Relaxed point defects in SbFO (Pnma)

Each is one defect in a periodic cell, named by the atoms that it adds and removes. Nearby atoms may have rearranged, and its site needn't be the most stable one. Unless it was free, the lattice is the bulk crystal's, which may come from another functional.

O in place of one F atom (F15O17Sb16, charge -1), loosely relaxed in r2SCAN+rVV10:
48
Lattice="0 8.1487 5.3603 0 8.1487 -5.3603 -8.86 0 5.3603" pbc="T T T"
Sb -0.659 7.122 -4.146
F -2.124 9.163 -2.534
O -3.968 7.141 -2.22
Sb -3.799 9.164 -1.522
F -6.542 9.169 -0.268
F -2.227 7.272 0.144
F -2.227 11.057 0.146
F -2.39 3.093 0.285
O -0.551 1.018 0.52
O -0.51 5.092 0.509
O -0.51 13.239 0.51
O -0.188 9.165 0.586
Sb -0.659 3.06 1.215
Sb -0.552 7.181 1.181
Sb -0.551 11.149 1.185
Sb -5.09 2.999 1.446
Sb -5.062 7.128 1.523
Sb -5.06 11.198 1.525
O -4.976 5.083 2.185
O -4.999 9.164 2.228
O -4.971 13.245 2.182
F -6.849 11.242 2.348
F -6.827 3.018 2.387
F -6.847 7.091 2.354
F -2.182 9.159 2.834
F -2.132 5.113 2.909
F -2.127 13.212 2.91
O -3.971 3.037 3.143
O -4.053 7.111 3.245
O -4.051 11.215 3.247
Sb -3.862 5.056 3.85
Sb -3.859 13.271 3.847
Sb -3.925 9.165 3.949
Sb -8.249 5.089 4.211
Sb -7.869 9.163 4.247
Sb -8.25 13.241 4.211
O -8.403 3.042 4.899
O -8.211 7.074 4.937
O -8.215 11.257 4.937
O -8.403 15.289 4.899
O -6.104 9.168 5.01
F -6.474 4.981 5.074
F -6.474 13.352 5.072
F -2.393 7.088 5.648
Sb -5.092 7.178 6.809
O -4.957 9.164 7.548
F -6.822 7.162 7.759
Sb -8.308 9.164 9.567

O in place of one F atom (F15O17Sb16, charge -2, atomic moments summing to 0.5 μB), loosely relaxed in r2SCAN+rVV10:
48
Lattice="0 8.1487 5.3603 0 8.1487 -5.3603 -8.86 0 5.3603" pbc="T T T"
Sb -0.662 7.123 -4.138
F -2.123 9.163 -2.51
O -3.969 7.142 -2.246
Sb -3.817 9.163 -1.529
F -6.541 9.166 -0.305
F -2.205 7.288 0.038
F -2.205 11.04 0.045
F -2.382 3.104 0.241
O -0.542 1.017 0.529
O -0.498 5.091 0.526
O -0.495 13.238 0.528
O -0.159 9.165 0.613
Sb -0.663 3.059 1.223
Sb -0.571 7.18 1.186
Sb -0.568 11.148 1.188
Sb -5.126 3.009 1.444
Sb -5.062 7.133 1.515
Sb -5.063 11.195 1.515
O -4.964 5.083 2.171
O -4.968 9.164 2.215
O -4.965 13.246 2.169
F -6.842 7.093 2.423
F -6.845 11.241 2.418
F -6.846 3.02 2.483
F -2.121 5.105 2.945
F -2.158 9.162 2.906
F -2.121 13.221 2.946
O -3.97 3.036 3.118
O -4.043 7.107 3.236
O -4.043 11.222 3.235
Sb -3.872 5.055 3.854
Sb -3.872 13.273 3.852
Sb -3.947 9.163 3.978
Sb -8.264 5.088 4.205
Sb -7.886 9.163 4.24
Sb -8.262 13.243 4.207
O -8.395 3.043 4.916
O -8.394 15.288 4.917
F -6.468 4.986 5.026
O -8.209 7.071 4.952
O -6.101 9.166 4.951
O -8.209 11.257 4.952
F -6.468 13.347 5.031
F -2.379 7.075 5.596
Sb -5.129 7.171 6.803
O -4.963 9.164 7.527
F -6.845 7.163 7.848
Sb -8.321 9.165 9.555

O in place of one Sb atom (F16O17Sb15, charge +1), loosely relaxed in r2SCAN+rVV10:
48
Lattice="0 8.1487 5.3603 0 8.1487 -5.3603 -8.86 0 5.3603" pbc="T T T"
Sb -0.751 7.259 -4.137
F -2.274 9.142 -2.743
O -4.015 7.087 -2.196
Sb -3.777 9.114 -1.496
F -6.498 9.129 -0.286
F -2.043 7.339 -0.24
F -2.427 2.957 0.158
O -0.679 5.072 0.421
F -2.448 11.095 0.389
O -0.486 1.038 0.542
O -0.561 13.204 0.454
O -0.06 9.246 0.773
Sb -0.55 7.094 1.055
Sb -0.752 3.077 1.207
Sb -0.729 11.363 1.333
Sb -5.199 6.969 1.354
Sb -5.265 11.306 1.357
Sb -5.16 2.993 1.566
O -5.148 9.119 1.875
O -4.936 5.101 2.212
O -5.007 13.184 2.214
F -6.898 7.022 2.268
F -6.932 11.257 2.345
F -6.883 3.104 2.499
F -2.194 13.192 2.715
F -2.106 5.092 2.902
O -3.971 7.223 3.043
F -2.002 9.186 3.14
O -4.057 11.061 3.082
O -4.004 3.05 3.222
Sb -3.897 9.144 3.307
Sb -3.804 13.272 3.813
Sb -3.804 5.018 3.869
Sb -8.184 5.123 4.245
Sb -8.276 13.423 4.191
O -8.474 15.303 4.891
O -8.352 3.071 4.976
F -6.347 4.839 5.028
O -8.142 9.69 5.008
O -8.531 11.094 4.98
O -7.952 6.921 5.149
F -4.525 9.104 5.081
F -6.572 13.3 5.205
F -2.43 7.197 5.561
Sb -5.262 7.148 6.929
O -5.104 9.149 7.685
F -6.851 7.041 8.092
Sb -8.25 9.262 9.565

O in place of one Sb atom (F16O17Sb15, charge +3, atomic moments summing to 1.6 μB), loosely relaxed in r2SCAN+rVV10:
48
Lattice="0 8.1487 5.3603 0 8.1487 -5.3603 -8.86 0 5.3603" pbc="T T T"
Sb -0.653 7.281 -4.076
F -2.249 9.133 -2.775
O -3.929 7.081 -2.145
Sb -3.736 9.148 -1.48
F -6.489 9.19 -0.261
O -0.955 9.261 0.099
F -2.446 6.932 0.187
F -2.36 3.064 0.255
F -2.432 11.564 0.334
O -0.462 1.043 0.495
O -0.226 13.221 0.631
O -0.473 5.032 0.686
Sb -0.687 7.014 1.029
Sb -0.733 2.946 1.326
Sb -5.236 6.97 1.407
Sb -5.258 11.276 1.419
Sb -0.811 11.512 1.409
Sb -5.157 3.019 1.625
O -5.262 9.137 2.035
O -4.817 5.088 2.16
O -4.894 13.188 2.201
F -6.909 6.806 2.394
F -6.92 11.36 2.424
F -6.848 3.27 2.655
F -2.019 13.136 2.82
F -2.004 5.151 2.967
O -3.967 7.221 3.061
F -1.984 9.135 3.086
O -3.953 11.051 3.053
O -3.924 3.05 3.222
Sb -3.875 9.133 3.347
Sb -3.76 13.244 3.844
Sb -3.744 5.054 3.866
Sb -8.164 13.484 4.189
Sb -8.201 5.022 4.395
O -8.451 6.973 4.735
O -8.766 9.66 4.724
O -8.367 15.33 4.919
O -8.369 3.073 4.974
O -8.445 10.953 5.094
F -6.42 13.275 5.068
F -6.433 5.078 5.169
F -4.24 9.135 5.192
F -2.283 7.035 5.589
Sb -5.152 7.138 6.982
O -5.123 9.142 7.783
F -6.854 6.944 8.019
Sb -8.192 9.208 9.525

O in place of one Sb atom (F16O17Sb15, charge -1), loosely relaxed in r2SCAN+rVV10:
48
Lattice="0 8.1487 5.3603 0 8.1487 -5.3603 -8.86 0 5.3603" pbc="T T T"
Sb -0.612 7.158 -4.088
F -2.149 9.079 -2.697
O -3.968 7.101 -2.182
Sb -3.725 9.133 -1.539
F -6.508 9.069 -0.227
F -2.322 7.086 0.122
O -0.677 9.371 0.202
F -2.306 3.099 0.259
F -2.442 11.414 0.35
O -0.483 0.976 0.542
O -0.414 5.074 0.591
O -0.386 13.155 0.617
Sb -0.559 7.194 1
Sb -0.606 3.052 1.266
Sb -0.784 11.197 1.378
Sb -5.098 2.999 1.521
Sb -5.05 7.117 1.48
Sb -5.135 11.166 1.518
O -4.893 9.134 2.138
O -4.957 5.051 2.188
O -5.005 13.233 2.208
F -6.844 7.082 2.26
F -2.093 9.332 2.284
F -6.891 11.175 2.388
F -6.763 2.998 2.591
F -2.144 13.165 2.923
F -2.057 5.121 3.02
O -3.883 3.028 3.136
O -3.979 7.085 3.173
O -4.07 11.201 3.215
Sb -3.733 9.154 3.805
Sb -3.85 5.072 3.859
Sb -3.885 13.216 3.87
Sb -8.229 5.142 4.207
Sb -8.293 13.284 4.237
O -8.385 7.08 4.735
O -8.447 9.76 4.687
F -5.487 9.133 4.846
O -8.458 15.232 4.864
O -8.325 3.008 4.971
F -6.469 5.1 5.094
F -6.508 13.277 5.06
O -8.199 11.087 5.194
F -2.344 7.004 5.71
Sb -5.084 7.122 6.851
O -4.983 9.136 7.616
F -6.842 7.113 7.774
Sb -8.247 9.207 9.587

O in place of one Sb atom (F16O17Sb15, charge -3), loosely relaxed in r2SCAN+rVV10:
48
Lattice="0 8.1487 5.3603 0 8.1487 -5.3603 -8.86 0 5.3603" pbc="T T T"
Sb -0.563 7.161 -4.117
O -3.846 7.134 -2.132
Sb -3.496 9.168 -1.439
O -1.413 9.171 -1.182
F -6.497 9.169 -0.034
F -2.241 3.218 0.22
O -1.168 9.169 0.237
F -2.385 6.812 0.34
F -2.383 11.523 0.336
O -0.522 1.02 0.455
O -0.316 5.076 0.647
O -0.316 13.261 0.649
Sb -0.565 7.212 1.037
Sb -0.566 11.124 1.04
Sb -0.562 3.03 1.241
Sb -4.988 7.143 1.528
Sb -4.987 11.192 1.524
Sb -4.98 2.922 1.569
F -2.611 1.017 2.117
O -4.827 5.076 2.173
O -4.793 9.167 2.207
O -4.825 13.258 2.172
F -6.758 3.164 2.397
F -6.765 7.083 2.359
F -6.763 11.253 2.359
F -1.956 9.158 2.83
F -2.015 5.135 3.05
F -2.014 13.198 3.057
O -3.844 3.052 3.225
O -3.955 7.12 3.243
O -3.951 11.213 3.239
Sb -3.807 5.093 3.89
Sb -3.808 13.24 3.892
Sb -3.739 9.166 3.956
Sb -8.211 5.165 4.231
Sb -8.213 13.172 4.233
O -8.391 7.101 4.77
F -5.655 9.172 4.847
O -8.382 11.236 4.779
O -8.272 3.03 4.956
F -6.406 5.143 5.05
F -6.407 13.203 5.049
O -8.274 15.305 4.957
F -2.241 6.969 5.581
Sb -4.978 7.267 6.931
F -6.757 7.028 7.756
O -5.149 9.169 7.777
Sb -8.146 9.168 9.603

O in place of one Sb atom (F16O17Sb15, charge +2, atomic moments summing to 0.9 μB), loosely relaxed in r2SCAN+rVV10:
48
Lattice="0 8.1487 5.3603 0 8.1487 -5.3603 -8.86 0 5.3603" pbc="T T T"
Sb -0.665 7.307 -4.066
F -2.248 9.094 -2.73
O -3.979 7.064 -2.131
Sb -3.748 9.116 -1.466
F -6.459 9.122 -0.288
F -2.388 6.908 0.115
F -2.305 3.088 0.203
O -1.003 9.274 0.152
F -2.462 11.564 0.368
O -0.498 1.035 0.518
O -0.435 5.043 0.635
O -0.259 13.213 0.626
Sb -0.647 7.01 1.06
Sb -0.665 3.018 1.296
Sb -5.192 6.956 1.373
Sb -5.286 11.297 1.398
Sb -0.819 11.516 1.433
Sb -5.114 2.99 1.604
O -5.183 9.121 1.935
O -4.87 5.078 2.197
O -4.942 13.181 2.217
F -6.871 6.941 2.344
F -6.839 3.115 2.55
F -6.892 11.284 2.487
F -2.109 13.155 2.769
F -2.037 5.116 2.994
O -3.948 7.214 3.045
O -3.98 11.049 3.042
F -1.977 9.156 3.111
O -3.945 3.039 3.249
Sb -3.868 9.132 3.313
Sb -3.778 5.035 3.889
Sb -3.784 13.236 3.854
Sb -8.205 1.148 4.209
Sb -8.199 13.499 4.205
Sb -8.176 5.133 4.27
O -8.805 9.644 4.771
O -8.32 7.061 4.896
O -8.394 15.33 4.932
O -8.267 3.05 5.054
F -4.298 9.117 5.144
O -8.475 10.95 5.118
F -6.447 13.276 5.082
F -6.417 5.085 5.168
F -2.316 7.038 5.626
Sb -5.175 7.121 6.966
O -5.08 9.13 7.746
F -6.861 6.968 8.015

O in place of one Sb atom (F16O17Sb15, charge -2, atomic moments summing to 0.8 μB), loosely relaxed in r2SCAN+rVV10:
48
Lattice="0 8.1487 5.3603 0 8.1487 -5.3603 -8.86 0 5.3603" pbc="T T T"
Sb -0.556 7.196 -4.133
F -2.489 9.169 -3.175
O -3.9 7.146 -2.184
Sb -3.661 9.167 -1.6
O -1.429 9.173 -0.962
F -6.46 9.168 -0.11
F -2.253 3.207 0.235
O -1.085 9.17 0.324
O -0.53 1.019 0.405
F -2.389 6.829 0.387
F -2.389 11.507 0.385
O -0.33 5.038 0.656
O -0.332 13.301 0.66
Sb -0.572 7.07 1.15
Sb -0.572 11.269 1.149
Sb -0.554 2.992 1.223
Sb -5.032 3.016 1.503
Sb -4.988 7.16 1.508
Sb -4.987 11.173 1.507
O -4.85 5.077 2.162
O -4.72 9.167 2.163
O -4.848 13.257 2.161
F -6.784 3.166 2.384
F -6.743 7.129 2.384
F -6.74 11.206 2.385
F -1.896 9.162 2.811
F -2.022 5.094 3.028
F -2.021 13.237 3.029
O -3.9 3.041 3.175
O -3.937 7.105 3.219
O -3.935 11.228 3.218
Sb -3.806 5.105 3.876
Sb -3.695 9.166 3.94
Sb -3.806 13.229 3.877
Sb -8.199 5.183 4.245
Sb -8.201 13.154 4.251
F -5.6 9.173 4.782
O -8.267 3.033 4.934
O -8.407 7.094 4.863
O -8.401 11.243 4.868
O -8.271 15.303 4.936
F -6.406 5.156 5.085
F -6.406 13.188 5.085
F -2.255 6.981 5.599
Sb -5.031 7.168 6.865
F -6.784 7.021 7.745
O -5.129 9.167 7.689
Sb -8.144 9.168 9.559

Sb in place of one F atom (F15O16Sb17, charge +2), loosely relaxed in r2SCAN+rVV10:
48
Lattice="0 8.1487 5.3603 0 8.1487 -5.3603 -8.86 0 5.3603" pbc="T T T"
O -0.243 9.169 -4.29
Sb -0.574 7.056 -3.878
F -2.092 9.163 -2.455
O -3.84 7.127 -2.341
Sb -3.829 9.166 -1.595
F -6.534 9.171 -0.499
F -2.541 7.049 0.155
F -2.541 11.285 0.156
O -0.725 9.17 0.324
F -2.295 2.936 0.459
O -0.595 5.1 0.574
O -0.598 13.24 0.567
Sb -0.834 7.129 1.124
Sb -0.831 11.211 1.122
Sb -4.663 3.277 1.227
Sb -5.165 7.188 1.425
Sb -5.163 11.144 1.424
Sb -0.571 3.13 1.485
F -6.58 3.131 2.044
O -4.719 5.125 1.987
O -4.719 13.207 1.986
O -5.152 9.167 2.217
F -6.792 6.931 2.494
F -6.791 11.405 2.491
F -2.26 9.166 2.648
O -3.838 3.056 3.021
F -2.004 5.186 2.967
F -2.005 13.141 2.963
O -3.995 7.15 3.087
O -3.996 11.184 3.088
Sb -3.779 5.129 3.769
Sb -3.86 9.166 3.762
Sb -3.779 13.205 3.768
Sb -8.252 5.041 4.319
Sb -8.085 9.168 4.317
Sb -8.249 13.299 4.315
Sb -8.5 1.021 4.526
O -8.455 7.092 4.893
O -8.451 11.247 4.892
O -8.303 3.053 5.178
F -6.48 5.162 5.195
F -6.479 13.186 5.194
O -8.304 15.286 5.175
F -2.297 7.258 5.818
Sb -4.668 6.907 6.587
Sb -7.019 9.167 7.07
F -6.582 7.052 7.41
O -4.996 9.166 7.369

Sb in place of one F atom (F15O16Sb17, charge +4), loosely relaxed in r2SCAN+rVV10:
48
Lattice="0 8.1487 5.3603 0 8.1487 -5.3603 -8.86 0 5.3603" pbc="T T T"
Sb -0.646 7.011 -4.151
O -3.788 7.198 -2.341
F -1.953 9.166 -2.297
Sb -3.84 9.167 -1.532
F -6.543 9.17 -0.093
F -2.538 6.944 0.165
F -2.539 11.391 0.166
O -0.995 9.169 0.296
F -2.437 3.183 0.363
O -0.498 5.127 0.454
O -0.498 13.211 0.451
O -0.665 1.02 0.597
Sb -0.85 7.104 1.118
Sb -0.849 11.234 1.117
Sb -0.645 3.176 1.211
Sb -4.777 3.306 1.335
Sb -5.061 7.204 1.496
Sb -5.061 11.13 1.497
O -4.772 5.121 2.126
O -4.772 13.213 2.126
O -4.85 9.167 2.218
F -6.701 3.07 2.288
F -6.685 7.092 2.598
F -6.685 11.243 2.599
F -1.934 5.079 2.859
F -1.934 13.25 2.858
O -3.788 2.988 3.02
O -3.762 7.149 3.083
O -3.763 11.185 3.085
F -1.796 9.165 3.174
Sb -3.655 5.155 3.807
Sb -3.655 13.179 3.806
Sb -3.677 9.167 3.851
Sb -8.756 9.168 3.997
Sb -8.154 5.207 4.188
Sb -8.153 13.133 4.184
Sb -8.313 1.02 4.451
O -8.491 7.228 4.844
O -8.491 11.109 4.841
O -8.432 3.014 4.863
O -8.433 15.323 4.861
F -6.517 5.203 5.261
F -6.517 13.144 5.256
F -2.438 7.002 5.721
Sb -4.779 6.88 6.696
Sb -7.09 9.167 7.207
O -5.147 9.168 7.521
F -6.7 7.117 7.656

Sb in place of one F atom (F15O16Sb17, charge -2), relaxed in r2SCAN+rVV10:
48
Lattice="0 8.1487 5.3603 0 8.1487 -5.3603 -8.86 0 5.3603" pbc="T T T"
Sb -0.571 7.102 -4.268
F -2.154 9.166 -2.723
O -3.722 7.096 -2.034
Sb -3.576 9.163 -1.35
O -0.057 7.072 -1.014
O -0.056 11.254 -1.012
F -6.471 9.163 -0.194
O -1.168 9.163 -0.118
F -2.235 3.135 0.044
O -0.485 1.015 0.389
O -0.323 5.125 0.461
F -2.543 6.855 0.458
F -2.544 11.464 0.456
O -0.328 13.201 0.462
Sb -0.617 7.278 0.899
Sb -0.617 11.049 0.9
Sb -0.569 3.078 1.091
Sb -4.909 3.015 1.638
Sb -5.023 7.123 1.561
Sb -5.022 11.207 1.562
O -4.801 5.117 2.233
O -4.796 13.212 2.234
O -4.967 9.165 2.26
O -4.812 1.014 2.435
F -6.822 7.057 2.41
F -6.819 11.278 2.413
F -6.451 3.189 2.875
F -2.127 9.162 2.869
F -2.004 5.229 3.096
F -2.002 13.096 3.102
O -3.727 3.083 3.325
O -3.986 7.161 3.268
O -3.984 11.167 3.269
Sb -8.533 9.163 3.742
Sb -3.826 9.164 3.945
Sb -8.255 5.063 4.035
Sb -3.776 5.11 3.964
Sb -3.774 13.218 3.968
Sb -8.256 13.263 4.038
O -8.253 3.043 4.845
O -8.251 15.283 4.848
F -6.549 5.388 4.988
F -6.552 12.935 4.994
F -2.232 7.042 5.398
Sb -6.852 9.159 5.839
Sb -4.904 7.163 6.999
F -6.445 6.99 8.24
Sb -8.148 9.163 9.494

Sb in place of one F atom (F15O16Sb17, charge -4), loosely relaxed in r2SCAN+rVV10:
48
Lattice="0 8.1487 5.3603 0 8.1487 -5.3603 -8.86 0 5.3603" pbc="T T T"
Sb -0.616 7.12 -4.305
F -2.456 9.166 -3.167
O -3.628 7.091 -2.055
Sb -3.443 9.169 -1.361
O -0.042 7.138 -0.827
O -1.508 9.183 -0.845
O -0.03 11.202 -0.832
F -6.478 9.17 -0.043
F -2.33 3.057 0.051
O -0.551 1.02 0.296
O -0.54 5 0.43
O -0.533 13.336 0.433
F -2.572 7.181 0.807
F -2.585 11.152 0.803
Sb -0.618 3.068 1.054
Sb -0.474 7.671 1.15
Sb -0.486 10.644 1.134
Sb -4.925 7.138 1.572
Sb -4.928 11.2 1.572
Sb -4.896 2.976 1.684
O -4.697 5.114 2.232
O -4.695 13.223 2.233
O -4.857 9.168 2.273
O -4.944 1.019 2.478
F -6.734 7.072 2.454
F -6.736 11.269 2.457
F -6.37 3.241 2.963
F -2.123 9.167 3.137
F -1.978 13.052 3.146
F -1.98 5.278 3.15
O -3.634 3.094 3.305
O -4.027 7.154 3.367
O -4.029 11.181 3.367
Sb -8.607 9.169 3.619
Sb -3.745 5.105 3.987
Sb -3.74 13.229 3.988
Sb -8.341 5.17 4.148
Sb -3.88 9.167 4.055
Sb -8.333 13.169 4.151
O -8.218 3.014 4.866
O -8.213 15.325 4.87
F -6.627 5.396 5.157
F -6.62 12.939 5.162
F -2.326 7.128 5.411
Sb -6.875 9.166 5.731
Sb -4.891 7.209 7.048
F -6.363 6.947 8.332
Sb -8.081 9.169 9.535

Sb in place of one F atom (F15O16Sb17, charge +3, atomic moments summing to 0.6 μB), loosely relaxed in r2SCAN+rVV10:
48
Lattice="0 8.1487 5.3603 0 8.1487 -5.3603 -8.86 0 5.3603" pbc="T T T"
Sb -0.609 7.059 -4.036
O -3.775 7.167 -2.352
F -1.938 9.165 -2.246
Sb -3.817 9.165 -1.572
F -6.496 9.169 -0.301
F -2.547 6.998 0.21
F -2.547 11.339 0.212
F -2.366 3.069 0.381
O -0.844 9.17 0.386
O -0.546 5.099 0.529
O -0.546 13.241 0.527
O -0.511 1.022 0.752
Sb -0.847 7.09 1.168
Sb -0.845 11.25 1.167
Sb -0.606 3.131 1.328
Sb -4.696 3.296 1.276
Sb -5.113 7.189 1.457
Sb -5.114 11.142 1.458
F -6.625 3.086 2.128
O -4.766 5.115 2.079
O -4.768 13.217 2.079
O -4.985 9.166 2.191
F -6.768 7.041 2.507
F -6.767 11.292 2.51
F -1.977 5.149 2.922
F -1.977 13.182 2.914
O -3.776 3.017 3.01
F -2.049 9.164 2.986
O -3.911 7.144 3.108
O -3.909 11.188 3.108
Sb -3.726 5.141 3.801
Sb -3.817 9.166 3.826
Sb -3.724 13.191 3.799
Sb -8.494 9.169 4.153
Sb -8.217 5.113 4.256
Sb -8.217 13.227 4.253
Sb -8.359 1.022 4.42
O -8.509 7.155 4.89
O -8.506 11.184 4.89
O -8.343 3.044 5.015
O -8.349 15.297 5.01
F -6.504 5.198 5.218
F -6.504 13.153 5.216
F -2.367 7.121 5.737
Sb -4.7 6.886 6.636
Sb -6.998 9.166 6.991
O -5.025 9.167 7.4
F -6.625 7.098 7.495

Sb in place of one F atom (F15O16Sb17, charge +1, atomic moments summing to 0.6 μB), loosely relaxed in r2SCAN+rVV10:
48
Lattice="0 8.1487 5.3603 0 8.1487 -5.3603 -8.86 0 5.3603" pbc="T T T"
Sb -0.678 7.084 -4.042
F -2.074 9.164 -2.466
O -3.775 7.111 -2.338
Sb -3.839 9.166 -1.621
F -6.511 9.171 -0.365
F -2.522 7.126 0.157
F -2.518 11.212 0.164
F -2.36 2.968 0.268
O -0.582 9.17 0.354
O -0.629 5.088 0.456
O -0.627 13.253 0.457
O -0.409 1.023 0.817
Sb -0.773 7.089 1.065
Sb -0.767 11.252 1.067
Sb -0.677 3.11 1.318
Sb -4.915 3.28 1.4
Sb -5.102 7.209 1.475
Sb -5.1 11.121 1.476
O -4.605 5.181 1.993
O -4.606 13.15 1.994
O -5.119 9.165 2.303
F -6.752 6.933 2.51
F -6.75 11.401 2.511
F -6.464 3.403 2.641
F -2.173 9.161 2.873
O -3.774 3.073 3.022
F -1.941 5.215 2.998
F -1.94 13.115 2.997
O -3.95 7.173 3.149
O -3.948 11.157 3.151
Sb -3.719 5.138 3.802
Sb -3.717 13.193 3.801
Sb -3.847 9.164 3.889
Sb -8.167 9.171 4.1
Sb -8.242 5.031 4.213
Sb -8.243 13.311 4.212
O -8.553 7.085 4.726
O -8.548 11.256 4.728
O -8.338 3.045 5.063
O -8.341 15.298 5.061
F -6.584 5.187 5.288
F -6.583 13.16 5.285
F -2.36 7.221 5.627
Sb -7.117 9.162 6.733
Sb -4.918 6.901 6.764
O -5.019 9.168 7.424
F -6.461 6.779 8.013
Sb -8.386 9.172 9.742

Sb in place of one F atom (F15O16Sb17, charge -1, atomic moments summing to 0.5 μB), loosely relaxed in r2SCAN+rVV10:
48
Lattice="0 8.1487 5.3603 0 8.1487 -5.3603 -8.86 0 5.3603" pbc="T T T"
Sb -0.603 7.103 -4.267
F -2.194 9.162 -2.699
O -3.753 7.086 -1.996
Sb -3.613 9.164 -1.329
F -6.515 9.164 -0.124
O -1.062 9.161 -0.064
F -2.317 3.148 0.129
O -0.539 1.013 0.357
O -0.409 5.12 0.434
O -0.411 13.203 0.435
F -2.52 6.898 0.473
F -2.522 11.421 0.474
Sb -0.629 7.251 0.912
Sb -0.63 11.073 0.911
Sb -0.602 3.073 1.093
Sb -5.023 7.142 1.541
Sb -5.022 11.191 1.54
Sb -4.926 3.049 1.724
O -4.827 9.166 2.173
O -4.839 5.097 2.277
O -4.84 13.232 2.279
F -6.797 7.119 2.418
F -6.797 11.218 2.419
O -4.864 1.016 2.486
F -2.024 9.159 2.648
F -6.556 3.141 2.818
F -2.007 5.219 3.083
F -2.008 13.113 3.083
O -3.952 7.147 3.23
O -3.95 11.182 3.23
O -3.751 3.095 3.363
Sb -8.561 9.162 3.699
Sb -3.673 9.164 3.89
Sb -8.254 5.058 4.049
Sb -3.766 5.168 3.985
Sb -3.766 13.164 3.986
Sb -8.254 13.264 4.051
O -8.792 7.098 4.413
O -8.795 11.225 4.413
O -8.299 3.047 4.838
O -8.297 15.276 4.84
F -6.572 5.349 5.051
F -6.575 12.968 5.056
F -2.316 7.029 5.486
Sb -6.56 9.168 5.48
Sb -4.927 7.132 7.085
F -6.557 7.041 8.18
Sb -8.152 9.162 9.495

Sb in place of one F atom (F15O16Sb17, charge -3, atomic moments summing to 0.5 μB), loosely relaxed in r2SCAN+rVV10:
48
Lattice="0 8.1487 5.3603 0 8.1487 -5.3603 -8.86 0 5.3603" pbc="T T T"
Sb -0.563 7.064 -4.26
F -2.216 9.135 -2.851
O -3.627 7.095 -2.004
Sb -3.464 9.202 -1.298
O -0.083 7.09 -0.812
O -1.374 9.405 -0.423
F -6.483 9.181 -0.104
F -2.333 2.967 0.069
O -0.512 0.961 0.377
O -0.581 4.978 0.393
O -0.336 13.213 0.43
F -2.608 11.588 0.499
F -2.52 6.942 0.715
Sb -0.668 11.017 0.805
Sb -0.631 3.029 1.077
Sb -0.491 7.286 1.212
Sb -4.973 7.13 1.566
Sb -5.027 11.225 1.603
Sb -4.914 2.989 1.681
O -4.757 5.115 2.234
O -4.968 9.176 2.285
O -4.793 13.239 2.296
F -6.778 7.039 2.429
F -6.826 11.284 2.427
O -4.794 1.026 2.484
F -6.399 3.204 2.966
F -2.175 9.219 2.982
F -2.008 13.039 3.079
F -1.993 5.252 3.196
O -3.663 3.096 3.325
O -4.006 7.168 3.315
O -4.045 11.18 3.341
Sb -8.581 9.11 3.757
Sb -3.789 5.117 3.992
Sb -3.881 9.17 4.003
Sb -3.74 13.238 4.012
Sb -8.182 13.279 4.037
Sb -8.372 5.101 4.098
O -8.799 11.304 4.313
O -8.289 2.993 4.84
O -8.198 15.279 4.899
F -6.683 5.339 5.122
F -6.493 12.965 5.061
F -2.246 7.02 5.428
Sb -6.959 9.154 5.933
Sb -4.879 7.205 7.075
F -6.338 7.054 8.405
Sb -8.124 9.153 9.523

Sb in place of one O atom (F16O15Sb17, charge +1), loosely relaxed in r2SCAN+rVV10:
48
Lattice="0 8.1487 5.3603 0 8.1487 -5.3603 -8.86 0 5.3603" pbc="T T T"
Sb -0.675 7.235 -4.108
F -2.435 9.163 -2.912
Sb -4.09 9.165 -1.766
F -6.68 9.167 -0.03
F -2.353 3.252 0.283
F -2.082 6.886 0.383
Sb -1.915 9.168 0.353
F -2.081 11.449 0.382
O -0.635 1.021 0.454
O -0.176 5.023 0.75
O -0.179 13.314 0.751
Sb -0.672 2.953 1.253
Sb -5.093 3.12 1.314
Sb -0.32 6.87 1.482
Sb -5.082 7.206 1.486
Sb -5.082 11.125 1.487
Sb -0.318 11.467 1.48
O -4.859 5.149 2.031
O -4.862 13.183 2.031
F -6.851 3.248 2.291
O -5.115 9.166 2.336
F -6.826 7.006 2.372
F -6.827 11.329 2.371
F -2.024 5.126 2.868
F -2.027 13.204 2.865
O -4.01 3.065 2.99
O -4.013 15.266 2.991
O -3.946 7.167 3.161
O -3.945 11.165 3.16
F -2.055 9.164 3.353
Sb -3.809 5.104 3.735
Sb -3.811 13.227 3.735
Sb -3.928 9.166 3.977
Sb -8.338 9.168 4.169
Sb -8.204 5.083 4.281
Sb -8.203 13.255 4.284
O -8.461 3.044 4.884
O -8.466 15.294 4.881
F -6.398 5.003 5.026
F -6.398 13.344 5.029
O -8.305 7.162 5.059
O -8.302 11.175 5.059
F -6.632 9.168 5.167
F -2.357 6.938 5.644
Sb -5.095 7.063 6.674
O -5.165 9.167 7.273
F -6.853 6.939 7.651
Sb -8.291 9.168 9.575

Sb in place of one O atom (F16O15Sb17, charge +3), loosely relaxed in r2SCAN+rVV10:
48
Lattice="0 8.1487 5.3603 0 8.1487 -5.3603 -8.86 0 5.3603" pbc="T T T"
Sb -0.7 7.179 -4.123
F -2.633 9.029 -3.098
O -4.21 7.113 -2.046
Sb -3.882 9.136 -1.551
Sb -0.735 9.74 -0.396
F -6.575 9.14 0.01
F -2.316 3.209 0.148
O -0.571 0.977 0.402
F -2.462 6.887 0.434
O -0.273 5.178 0.651
F -2.589 11.878 0.747
O -0.174 13.058 0.762
Sb -0.711 2.945 1.196
Sb -5.001 6.976 1.426
Sb -4.807 11.354 1.395
Sb -5.244 2.97 1.569
Sb -0.832 6.878 1.554
Sb -0.915 11.511 1.81
O -4.826 5.054 2.067
F -2.257 9.175 2.239
O -4.896 13.22 2.185
F -6.704 11.278 2.313
O -5.143 9.239 2.379
F -6.664 6.946 2.536
F -6.946 3.311 2.558
F -2.037 4.888 2.929
F -2.109 13.555 2.946
O -3.821 7.125 3.042
O -3.753 11.212 3.099
O -4.06 3.021 3.185
Sb -7.057 9.36 3.204
Sb -3.607 9.13 3.745
Sb -3.799 5.076 3.804
Sb -3.816 13.25 3.907
Sb -8.133 4.926 4.277
Sb -8.135 13.2 4.337
O -7.837 10.7 4.582
F -5.943 8.875 4.762
O -8.38 3.039 4.913
O -8.335 15.19 4.967
F -6.354 13.219 5.129
F -6.393 5.01 5.173
F -2.249 6.872 5.462
O -8.776 8.026 5.593
Sb -5.272 7.13 6.977
O -5.387 9.149 7.815
F -7 6.851 7.904
Sb -8.131 9.046 9.571
